Relaxed structures from a DFT study of these cases:
- C on O's site with added F near the interface of amorphous Al2O3 on amorphous InGaZnO4
- C on O's site near the interface of amorphous Al2O3 on amorphous InGaZnO4

They can include metastable forms and reference structures, such as a clean host or a free molecule. Learned potentials proposed many of the starting structures, and made any amorphous part.

A periodic cell (Al52CFGa20In20O157Zn20, charge +4, net moment 1 μB), relaxed in r2SCAN:
271
Lattice="11 0 0 0 11 0 0 0 25.6374" pbc="T T T"
O 0.288 9.864 0.235
Ga 8.27 3.592 0.343
O 7.588 9.422 0.254
Zn 6.909 0.201 0.537
In 2.574 3.871 0.533
Zn 3.546 0.471 0.641
O 5.667 7.181 0.698
O 8.988 5.171 1.048
Ga 5.717 5.278 1.021
In 10.932 6.053 1.034
In 9.445 8.985 1.001
O 1.374 7.651 1.146
O 5.944 3.117 1.198
In 3.546 7.431 1.177
O 3.877 5.285 1.417
O 3.161 2.098 1.681
O 9.036 2.515 1.7
Zn 10.938 2.848 1.674
O 3.369 9.827 1.703
O 0.455 0.925 1.754
Zn 1.498 9.587 1.791
O 0.917 4.459 2.15
O 5.933 0.145 2.309
O 9.725 7.39 2.457
Ga 5.805 1.972 2.568
O 9.001 10.355 2.575
O 6.435 5.524 2.793
Zn 8.489 5.646 2.891
Ga 10.529 0.212 3.137
O 4.251 7.693 3.205
Ga 2.893 1.909 3.472
O 0.567 9.648 3.522
Zn 8.807 2.662 3.608
In 4.227 9.831 3.616
Zn 4.95 4.628 3.767
Ga 10.84 7.884 3.837
O 4.65 2.607 3.894
Ga 1.432 4.859 3.901
O 1.261 6.731 3.884
In 7.474 10.709 3.915
O 7.094 1.828 3.969
O 9.284 4.39 4.244
In 6.081 7.266 4.172
O 1.651 2.952 4.253
O 2.956 0.35 4.487
O 10.135 1.275 4.573
O 3.257 5.09 4.575
O 6.023 9.405 4.621
Zn 3.062 7.064 4.713
O 7.931 6.887 4.953
Zn 1.587 9.929 5.174
O 6.176 4.341 5.4
Ga 5.874 2.511 5.497
Zn 0.103 2.847 5.507
O 3.131 8.845 5.49
O 10.557 8.131 5.611
O 0.817 4.76 5.806
O 8.477 10.193 5.806
In 8.226 4.941 5.915
O 5.008 6.833 5.995
In 2.769 3.906 6.278
Zn 0.185 6.442 6.425
O 7.112 1.712 6.562
O 4.274 2.318 6.555
In 8.675 8.135 6.59
In 9.95 0.432 6.732
Zn 2.93 0.817 6.759
O 0.88 10.495 6.888
O 1.574 2.303 7.006
O 9.791 2.537 7.015
In 4.617 8.561 6.992
Zn 5.65 5.392 7.166
In 6.942 10.771 7.219
O 9.357 6.195 7.264
O 4.83 10.628 7.278
O 1.401 7.286 7.699
O 6.864 8.692 7.702
O 7.335 4.444 7.825
O 4.013 4.473 7.932
Ga 0.768 8.988 8.011
In 7.951 2.518 8.405
O 9.95 8.862 8.414
O 8.562 0.394 8.455
Ga 4.359 2.628 8.482
In 0.203 2.875 8.56
Zn 8.558 5.554 8.945
O 3.309 1.008 8.965
O 5.868 1.664 9.003
O 5.731 6.324 9.028
Zn 1.216 5.958 9.109
O 4.257 8.877 9.161
Ga 4.767 10.835 9.197
O 10.989 1.056 9.537
O 9.52 3.909 9.491
O 1.5 4.08 9.579
Ga 4.352 5.345 9.694
In 6.354 8.182 9.736
O 1.574 9.452 9.656
Zn 1.737 0.389 9.986
O 2.906 6.409 9.962
Ga 9.89 8.128 10.094
O 8.262 7.148 10.188
Ga 2.856 8.228 10.212
O 4.303 3.505 10.269
O 6.087 10.243 10.44
In 9.295 0.376 10.496
O 0.091 6.835 10.519
O 8.005 2.037 10.686
Zn 6.053 2.157 10.867
Ga 2.529 3.358 10.959
O 9.737 9.52 11.374
O 1.969 1.695 11.479
In 9.411 3.388 11.537
O 5.013 5.73 11.729
Zn 8.169 6.479 12.021
O 5.836 7.831 12.005
O 2.577 7.862 12.025
F 3.549 10.201 11.971
In 1.216 6.186 12.181
O 2.562 4.565 12.302
C 5.33 6.726 12.337
Zn 5.515 10.564 12.307
O 5.245 1.501 12.416
O 7.95 4.68 12.374
O 10.774 4.591 12.502
O 10.068 1.385 12.576
Ga 0.924 1.401 12.946
Ga 2.254 9.27 13.103
Ga 9.848 9.063 13.186
O 8.351 7.916 13.264
O 0.452 8.192 13.564
Zn 3.608 4.314 13.785
O 1.455 10.813 13.77
Ga 5.875 2.309 13.878
O 7.692 2.453 13.979
O 5.543 4.128 14.066
Al 7.927 4.239 14.074
O 6.289 10.178 14.092
O 0.981 2.705 14.213
Al 0.119 4.276 14.232
Ga 6.988 8.493 14.349
O 1.124 5.779 14.371
In 9.207 1.189 14.741
O 9.47 10.079 14.658
O 3.068 9.11 14.813
O 9.49 4.025 14.879
O 7.429 5.674 15.02
O 3.834 5.886 15.141
Al 0.623 7.355 15.167
Al 5.627 5.512 15.318
O 5.607 7.539 15.297
O 5.268 1.559 15.462
Al 1.985 10.432 15.536
Al 3.707 7.627 15.616
Al 6.135 0.012 15.707
O 3.035 3.534 15.656
O 10.033 7.367 15.905
Al 1.297 2.525 16.025
Al 2.243 5.215 16.025
O 7.877 8.424 16.107
O 7.782 0.382 16.227
O 2.215 1.032 16.171
O 0.609 4.249 16.225
O 2.003 7.112 16.245
O 0.541 9.528 16.178
O 10.456 1.921 16.305
Al 8.449 6.561 16.272
Al 9.672 9.152 16.27
Al 4.508 2.896 16.465
Al 9.75 3.604 16.706
O 5.619 4.297 16.715
O 5.426 9.79 16.751
Al 6.288 8.159 17.032
O 7.947 2.907 17.213
O 8.927 5.151 17.24
O 6.89 6.466 17.425
O 4.114 7.736 17.424
O 2.697 10.153 17.498
Al 7.18 4.48 17.608
Al 7.822 1.251 17.781
O 2.531 5.205 17.805
O 4.204 2.046 17.936
Al 4.175 9.431 17.939
Al 0.936 9.607 17.936
O 1.483 2.551 17.988
Al 2.583 1.079 18.085
O 10.001 9.244 18.196
Al 2.637 6.916 18.265
O 10.28 3.488 18.504
O 6.402 0.575 18.611
Al 1.15 4.302 18.579
O 1.288 8.054 18.623
O 0.849 0.187 18.743
O 9.278 0.89 18.725
Al 10.863 1.806 18.72
O 6.72 8.565 18.727
O 0.117 5.746 18.826
Al 9.432 5.047 19.198
Al 7.23 6.856 19.227
O 7.448 4.796 19.348
O 8.973 6.907 19.335
Al 10.712 7.4 19.293
Al 5.068 1.567 19.467
Al 9.422 10.337 19.561
O 4.519 9.388 19.668
O 3.303 0.856 19.805
Al 6.35 10.016 19.825
O 3.378 6.774 19.901
O 1.863 4.21 20.289
O 0.47 1.863 20.433
O 5.964 2.833 20.432
O 5.914 6.423 20.351
O 7.978 10.234 20.494
Al 0.984 0.133 20.676
Al 4.795 7.772 20.746
Al 6.135 4.647 20.792
O 2.1 9.732 20.845
O 5.527 0.403 20.873
O 9.767 4.715 20.914
Al 2.927 5.464 21.006
O 0.11 7.452 21.005
O 10.46 10.266 20.957
Al 3.746 10.515 20.954
O 6.182 8.816 21.43
Al 1.3 2.983 21.453
O 4.352 4.585 21.627
Al 6.579 1.691 21.811
Al 0.051 5.75 21.82
Al 1.688 8.13 21.766
O 3.604 8.166 22.049
O 1.811 6.226 22.143
Al 7.588 9.624 22.121
O 8.262 2.328 22.214
O 7.189 4.851 22.291
Al 8.878 4.179 22.377
O 0.978 0.422 22.484
O 2.683 2.437 22.487
O 0.398 3.919 22.612
O 3.847 10.916 22.749
Al 10.61 10.184 22.811
Al 4.117 3.387 22.929
O 9.057 9.041 22.943
O 6.973 0.098 22.994
O 5.6 2.426 23.122
O 9.767 5.894 23.081
Al 2.436 0.829 23.288
O 0.786 8.825 23.257
Al 6.588 5.714 23.721
O 5.029 6.385 23.68
Al 9.262 7.424 23.729
Al 4.144 7.851 23.68
Al 5.335 10.788 23.711
Al 8.721 1.686 23.823
O 10.002 0.476 24.152
O 9.311 3.481 24.2
O 7.582 7.124 24.226
O 5.37 9.092 24.242
Al 0.098 3.859 24.318
O 4.042 3.438 24.713
O 2.85 8.027 24.833
O 2.132 0.5 24.951
Al 5.708 2.623 25.01
Al 1.067 8.357 24.991
O 7.515 1.896 25.146
O 6.666 4.542 25.099
O 5.187 0.777 25.198
O 1.042 5.073 25.162
O 10.289 7.611 25.176
Al 6.543 8.184 25.217
O 0.554 2.528 25.384
Al 0.43 0.698 25.5

A periodic cell (Al52CFGa20In20O157Zn20, charge +3), relaxed in r2SCAN:
271
Lattice="11 0 0 0 11 0 0 0 25.6374" pbc="T T T"
O 7.587 9.458 0.244
O 0.283 9.884 0.233
Ga 8.266 3.702 0.3
Zn 6.948 0.266 0.459
Zn 3.551 0.531 0.549
In 2.572 3.91 0.529
O 5.65 7.246 0.748
In 9.436 9.002 1.034
Ga 5.694 5.318 1.054
O 8.937 5.274 1.076
In 10.921 6.075 1.091
O 5.921 3.216 1.183
In 3.511 7.47 1.194
O 1.355 7.685 1.175
O 3.845 5.347 1.419
O 3.427 9.784 1.473
O 3.167 2.13 1.628
O 9.038 2.573 1.587
Zn 10.947 2.835 1.635
O 0.504 0.929 1.716
Zn 1.55 9.64 1.783
O 5.946 0.279 2.163
O 0.904 4.43 2.182
O 9.764 7.432 2.507
Ga 5.849 2.063 2.553
O 9.042 10.345 2.624
O 6.343 5.597 2.857
Zn 8.43 5.786 2.922
Ga 10.594 0.21 3.108
In 4.595 9.987 3.202
Ga 2.922 1.854 3.416
O 4.153 7.866 3.356
Zn 8.828 2.781 3.485
O 0.662 9.665 3.558
O 7.112 1.919 3.941
O 4.64 2.598 3.886
Zn 4.909 4.66 3.856
O 1.281 6.667 3.916
Ga 10.929 7.899 3.874
Ga 1.387 4.761 3.951
O 3.134 0.165 4.166
O 9.162 4.486 4.218
In 6.037 7.39 4.215
In 7.799 10.926 4.197
O 1.669 2.792 4.293
O 9.973 1.347 4.374
O 6.209 9.553 4.499
O 3.195 5.047 4.656
Zn 3.006 7.067 4.873
O 7.874 6.908 4.954
Zn 1.893 9.99 5.094
Ga 5.767 2.425 5.515
O 6.057 4.272 5.483
Zn 0.057 2.531 5.569
O 0.673 4.536 5.746
O 10.606 8.02 5.656
In 8.08 4.935 5.888
O 4.976 6.832 6.008
O 8.633 10.173 6.03
O 2.706 8.568 6.176
In 2.702 3.803 6.311
Zn 0.045 6.209 6.378
O 7.015 1.543 6.507
O 4.172 2.165 6.587
In 8.698 8.087 6.598
O 1.09 10.484 6.86
Zn 2.777 0.703 7.113
O 9.767 2.165 7.137
O 1.512 2.252 7.093
Zn 5.558 5.326 7.229
O 9.241 6.133 7.247
In 4.584 8.423 7.215
In 6.907 10.635 7.258
In 10.101 0.031 7.45
O 4.8 10.499 7.403
Ga 1.129 8.695 7.632
O 1.288 6.864 7.691
O 7.302 4.324 7.834
O 6.868 8.577 7.768
O 3.966 4.387 7.967
O 10.188 8.882 8.271
In 7.913 2.389 8.355
Ga 4.361 2.594 8.497
In 0.149 2.785 8.617
O 8.359 0.231 8.701
Zn 8.489 5.51 8.944
O 5.846 1.603 9.028
O 3.314 0.946 9.097
O 5.758 6.251 9.065
Zn 1.201 5.761 9.201
O 4.349 8.761 9.34
Ga 4.815 10.79 9.305
O 10.912 0.823 9.438
O 1.676 9.273 9.441
O 9.547 3.913 9.467
O 1.494 3.911 9.649
Ga 4.439 5.33 9.932
In 6.407 8.101 9.886
Zn 1.686 0.182 9.981
O 2.902 6.298 10.023
Ga 10.059 8.173 9.991
O 8.377 7.186 10.141
O 4.351 3.454 10.323
Ga 2.866 8.122 10.262
O 0.135 6.818 10.545
O 6.125 10.182 10.545
In 9.206 0.392 10.675
O 7.976 2.108 10.69
Zn 6.036 2.22 10.886
Ga 2.563 3.209 10.979
O 9.867 9.519 11.344
O 1.877 1.569 11.423
In 9.399 3.444 11.514
O 5.053 5.754 11.812
Zn 8.254 6.544 12.01
F 3.504 10.178 11.954
O 2.59 7.826 12.065
In 1.282 6.118 12.169
O 2.563 4.439 12.3
O 7.974 4.731 12.349
Zn 5.466 10.555 12.349
O 5.202 1.48 12.4
O 6.068 7.635 12.381
O 10.051 1.379 12.532
O 10.797 4.567 12.488
C 5.516 6.451 12.737
Ga 0.903 1.364 12.948
Ga 2.247 9.239 13.14
Ga 9.92 9.097 13.18
O 8.5 7.928 13.293
O 0.513 8.236 13.593
Zn 3.602 4.23 13.789
O 1.47 10.813 13.781
Ga 5.889 2.249 13.861
O 7.707 2.442 13.914
O 5.541 4.043 13.994
Al 7.918 4.242 14.04
Ga 6.909 8.416 14.139
O 6.31 10.178 14.071
O 0.95 2.676 14.206
Al 0.113 4.265 14.224
O 1.107 5.776 14.331
O 9.533 10.151 14.627
In 9.209 1.228 14.764
O 3.084 9.133 14.835
O 9.478 3.992 14.854
Al 5.612 5.662 14.915
O 7.457 5.715 14.946
O 3.785 5.91 15.056
Al 0.621 7.332 15.145
O 5.593 7.59 15.311
O 5.29 1.551 15.463
Al 1.992 10.453 15.549
O 3.034 3.542 15.64
Al 3.707 7.63 15.617
Al 6.161 10.998 15.687
O 10.051 7.399 15.895
Al 1.299 2.547 16.022
Al 2.262 5.229 16.003
O 7.893 8.464 16.029
O 7.797 0.403 16.224
O 2.222 1.061 16.164
O 0.609 4.269 16.185
Al 8.442 6.615 16.211
O 1.988 7.114 16.227
Al 9.67 9.185 16.226
O 0.533 9.595 16.195
O 10.457 1.947 16.338
Al 4.564 2.97 16.424
O 5.633 4.387 16.574
Al 9.73 3.637 16.694
O 5.427 9.817 16.746
Al 6.338 8.212 16.97
O 7.934 2.958 17.183
O 8.93 5.199 17.188
O 6.931 6.535 17.401
O 4.073 7.757 17.42
Al 7.145 4.57 17.513
O 2.704 10.198 17.504
Al 7.816 1.304 17.762
O 2.52 5.227 17.791
O 4.223 2.128 17.905
Al 4.176 9.441 17.92
Al 0.937 9.649 17.936
O 1.484 2.591 17.975
Al 2.609 1.134 18.054
Al 2.619 6.942 18.247
O 10 9.256 18.207
O 10.275 3.534 18.485
O 6.401 0.623 18.593
Al 1.132 4.343 18.564
O 1.288 8.092 18.609
O 0.836 0.225 18.739
O 9.266 0.928 18.712
Al 10.855 1.841 18.68
O 6.719 8.621 18.695
O 0.102 5.795 18.8
Al 9.408 5.095 19.162
Al 7.223 6.908 19.187
O 7.425 4.84 19.288
O 8.961 6.943 19.34
Al 10.691 7.458 19.257
Al 5.075 1.625 19.433
Al 9.412 10.371 19.542
O 4.514 9.428 19.655
O 3.316 0.915 19.768
Al 6.344 10.063 19.796
O 3.36 6.816 19.89
O 1.839 4.26 20.277
O 5.908 6.477 20.321
O 0.453 1.911 20.409
O 5.963 2.885 20.414
O 7.968 10.271 20.477
Al 0.958 0.18 20.655
Al 6.135 4.701 20.748
Al 4.78 7.816 20.73
O 5.526 0.455 20.85
O 2.094 9.791 20.833
O 9.754 4.76 20.886
O 10.441 10.306 20.947
Al 3.743 10.575 20.915
Al 2.906 5.512 20.991
O 0.102 7.508 20.973
Al 1.274 3.031 21.435
O 6.164 8.86 21.425
O 4.339 4.642 21.605
Al 1.674 8.178 21.749
Al 6.57 1.745 21.791
Al 0.026 5.813 21.785
O 3.587 8.194 22.04
O 1.786 6.268 22.13
Al 7.575 9.665 22.101
O 8.257 2.383 22.203
O 7.179 4.909 22.264
Al 8.87 4.239 22.353
O 0.952 0.472 22.463
O 2.668 2.487 22.462
O 0.376 3.964 22.602
O 3.836 10.962 22.711
Al 10.591 10.221 22.794
Al 4.104 3.443 22.902
O 9.04 9.083 22.936
O 6.958 0.138 22.973
O 9.744 5.955 23.05
O 5.596 2.503 23.09
Al 2.422 0.872 23.245
O 0.763 8.865 23.247
Al 6.577 5.766 23.7
O 5.016 6.429 23.696
Al 9.244 7.472 23.734
Al 4.11 7.881 23.676
Al 5.32 10.816 23.676
Al 8.719 1.748 23.811
O 9.984 0.517 24.14
O 9.303 3.549 24.191
O 7.56 7.174 24.226
O 5.335 9.129 24.246
Al 0.096 3.895 24.31
O 4.029 3.498 24.689
O 2.801 7.997 24.814
O 2.116 0.519 24.899
Al 5.701 2.684 24.977
Al 1.038 8.376 24.989
O 5.183 0.842 25.131
O 7.494 1.964 25.108
O 6.662 4.609 25.086
O 1.011 5.1 25.197
O 10.271 7.633 25.187
Al 6.516 8.226 25.223
O 0.552 2.544 25.346
Al 0.426 0.711 25.463

A periodic cell (Al52CFGa20In20O157Zn20, charge +4, net moment 1 μB), relaxed in r2SCAN:
271
Lattice="11 0 0 0 11 0 0 0 25.6374" pbc="T T T"
O 0.281 9.883 0.241
Ga 8.283 3.638 0.331
O 7.575 9.426 0.26
In 2.571 3.884 0.505
Zn 6.902 0.201 0.588
Zn 3.534 0.494 0.65
O 5.668 7.168 0.681
Ga 5.708 5.267 1.024
In 10.929 6.088 1.024
In 9.433 9.007 1.01
O 8.986 5.22 1.06
O 1.376 7.67 1.133
O 5.914 3.111 1.214
In 3.543 7.436 1.156
O 3.865 5.295 1.392
O 0.422 0.961 1.747
O 3.147 2.125 1.698
O 9.034 2.573 1.689
Zn 10.937 2.889 1.678
O 3.304 9.856 1.692
Zn 1.444 9.578 1.83
O 0.913 4.51 2.127
O 5.848 0.149 2.35
O 9.711 7.439 2.493
Ga 5.706 1.99 2.598
O 8.901 10.409 2.553
O 6.446 5.512 2.786
Zn 8.515 5.685 2.916
Ga 10.435 0.268 3.094
O 4.25 7.727 3.164
Ga 2.821 1.992 3.484
O 0.483 9.721 3.544
Zn 8.68 2.737 3.563
In 4.164 9.88 3.577
Zn 4.959 4.641 3.799
O 1.242 6.827 3.849
O 4.584 2.647 3.94
Ga 1.443 4.965 3.853
Ga 10.804 7.953 3.891
In 7.38 10.726 3.945
O 7.015 1.853 3.987
In 6.068 7.241 4.124
O 1.58 3.058 4.249
O 9.293 4.405 4.293
O 2.908 0.45 4.528
O 10.044 1.401 4.479
O 3.247 5.157 4.529
Zn 3.049 7.125 4.663
O 5.92 9.388 4.663
O 7.921 6.903 4.957
Zn 1.522 10.079 5.201
Zn 10.939 3.124 5.383
O 6.167 4.385 5.41
O 3.045 8.925 5.395
Ga 5.846 2.569 5.561
O 10.539 8.18 5.693
O 0.832 4.932 5.801
O 8.366 10.242 5.807
In 8.189 4.953 5.974
O 4.975 6.867 5.966
In 2.716 3.998 6.252
In 9.754 0.711 6.521
Zn 0.151 6.527 6.494
Zn 2.932 1.027 6.649
O 7.139 1.786 6.593
O 4.263 2.512 6.641
In 8.578 8.168 6.58
In 4.738 8.771 6.668
O 0.589 10.645 6.795
O 9.693 2.82 6.915
O 1.5 2.413 6.97
O 4.846 10.819 7.144
Zn 5.513 5.519 7.286
O 9.353 6.238 7.335
In 6.962 10.863 7.371
O 6.768 8.74 7.697
O 7.188 4.635 7.867
O 1.331 7.532 7.943
Ga 0.396 9.233 7.947
O 3.788 4.65 7.967
O 8.645 0.546 8.421
In 7.829 2.665 8.469
In 0.12 2.994 8.483
O 9.672 8.87 8.463
Ga 4.229 2.807 8.638
O 4.068 8.934 8.818
O 3.213 1.115 8.876
O 5.833 1.999 9.04
Zn 8.457 5.615 9.007
Ga 4.512 10.826 9.008
Zn 0.863 5.997 9.123
O 5.333 6.388 9.251
Ga 2.491 8.243 9.401
O 9.356 3.92 9.475
O 1.336 9.655 9.544
O 1.338 4.228 9.641
O 10.995 1.35 9.718
Ga 3.873 5.429 9.726
In 6.097 8.241 9.696
Zn 1.708 0.525 10.012
Ga 9.564 8.079 10.118
O 7.933 7.16 10.229
O 5.856 10.405 10.223
O 2.565 6.665 10.341
O 3.91 3.676 10.362
In 9.393 0.325 10.457
O 10.722 6.732 10.524
O 8.02 1.864 10.722
Zn 6.138 1.557 10.86
Ga 2.165 3.428 11.206
O 9.689 9.468 11.344
In 9.401 3.222 11.486
O 2.075 1.642 11.582
F 3.132 9.808 11.743
O 5.43 8.414 11.929
In 0.933 5.991 12.026
Zn 7.673 6.398 12.069
O 0.191 3.876 12.217
O 5.144 1.274 12.425
O 8.175 4.629 12.407
O 5.436 6.287 12.443
Zn 5.283 10.36 12.354
O 2.577 4.751 12.463
C 4.819 7.41 12.471
O 10.109 1.129 12.632
Ga 0.956 1.234 12.969
O 3.672 7.516 13.034
Ga 9.882 9.008 13.123
O 8.336 7.871 13.197
Zn 4.209 4.845 13.314
Ga 2.332 9.149 13.265
O 0.664 8.163 13.354
Ga 5.867 2.14 13.83
O 7.688 2.234 13.854
O 0.067 5.754 13.881
O 1.558 10.733 13.859
O 5.826 4.024 14.036
Al 7.882 4.052 14.04
Al 0.117 4.006 14.138
O 6.334 10.142 14.122
O 1.026 2.483 14.269
Ga 7.133 8.522 14.4
O 9.547 9.951 14.642
In 9.295 1.133 14.736
O 9.488 3.634 14.827
Al 0.505 7.073 14.895
O 7.589 5.577 15.005
O 3.167 9.138 14.958
O 4.091 5.706 15.214
O 5.721 7.505 15.272
O 5.337 1.463 15.473
Al 5.84 5.444 15.469
Al 3.762 7.5 15.459
O 2.04 6.791 15.607
Al 2.049 10.421 15.616
Al 6.208 10.938 15.734
O 3.131 3.395 15.778
O 10.134 7.349 15.93
Al 1.454 2.491 16.036
O 0.757 4.26 15.964
Al 2.485 5.036 16.037
O 7.99 8.365 16.148
O 7.876 0.282 16.237
O 2.336 0.991 16.259
Al 8.553 6.493 16.251
Al 9.812 9.111 16.285
O 0.576 9.624 16.276
O 10.584 1.835 16.444
Al 4.596 2.767 16.487
Al 9.785 3.475 16.689
O 5.754 4.131 16.735
O 5.507 9.704 16.78
Al 6.391 8.105 17
O 8.049 2.788 17.242
O 8.994 5.054 17.19
O 4.01 7.644 17.332
O 6.903 6.364 17.355
Al 7.282 4.343 17.624
O 2.774 10.13 17.598
Al 7.897 1.135 17.797
O 2.544 5.213 17.803
Al 4.221 9.314 17.913
O 4.303 1.967 17.986
O 1.579 2.563 18.008
Al 1.045 9.575 17.996
Al 2.665 1.048 18.133
O 10.118 9.124 18.309
Al 2.752 6.844 18.383
O 10.363 3.465 18.476
O 1.38 7.942 18.503
O 6.471 0.489 18.627
Al 10.923 1.752 18.624
Al 1.208 4.266 18.639
O 9.345 0.801 18.738
O 6.741 8.452 18.721
O 0.912 0.166 18.768
O 0.171 5.707 18.845
Al 9.503 5.002 19.177
Al 7.26 6.748 19.194
O 9.005 6.83 19.242
Al 10.74 7.391 19.211
O 7.5 4.733 19.338
Al 5.133 1.489 19.504
Al 9.487 10.272 19.6
O 4.564 9.308 19.661
Al 6.393 9.934 19.815
O 3.347 0.829 19.871
O 3.465 6.707 19.974
O 1.911 4.199 20.335
O 0.494 1.865 20.4
O 5.968 6.356 20.355
O 6.016 2.776 20.46
O 8.02 10.135 20.488
Al 1.016 0.145 20.677
Al 6.175 4.589 20.811
Al 4.868 7.72 20.789
O 2.101 9.702 20.819
O 5.587 0.324 20.886
O 9.787 4.706 20.905
O 0.143 7.455 20.939
O 10.494 10.278 21.002
Al 3.772 10.438 20.963
Al 2.964 5.428 21.089
Al 1.303 2.951 21.466
O 6.229 8.753 21.455
O 4.399 4.542 21.66
Al 6.624 1.64 21.833
Al 0.06 5.766 21.785
Al 1.69 8.134 21.762
O 3.63 8.194 22.039
Al 7.617 9.596 22.133
O 8.296 2.309 22.235
O 1.817 6.237 22.157
O 7.221 4.819 22.307
Al 8.919 4.162 22.378
O 1.012 0.431 22.484
O 2.694 2.434 22.508
O 0.385 3.899 22.607
Al 10.636 10.2 22.827
O 3.869 10.902 22.756
Al 4.151 3.336 22.941
O 7.007 0.074 23.005
O 9.086 9.044 22.967
O 5.621 2.364 23.139
O 9.793 5.909 23.061
Al 2.465 0.822 23.293
O 0.8 8.828 23.256
O 5.051 6.403 23.633
Al 6.603 5.709 23.716
Al 9.278 7.425 23.735
Al 4.16 7.869 23.674
Al 5.358 10.793 23.723
Al 8.737 1.689 23.853
O 10.033 0.498 24.164
O 9.323 3.497 24.22
O 7.597 7.117 24.226
O 5.385 9.094 24.246
Al 0.113 3.878 24.317
O 4.067 3.424 24.716
O 2.86 8.034 24.822
O 2.137 0.51 24.953
Al 5.725 2.603 25.033
Al 1.075 8.376 24.994
O 6.671 4.538 25.105
O 1.048 5.106 25.144
O 5.197 0.764 25.226
O 7.525 1.895 25.167
O 10.291 7.629 25.184
Al 6.553 8.177 25.214
O 0.585 2.559 25.391
Al 0.44 0.721 25.506
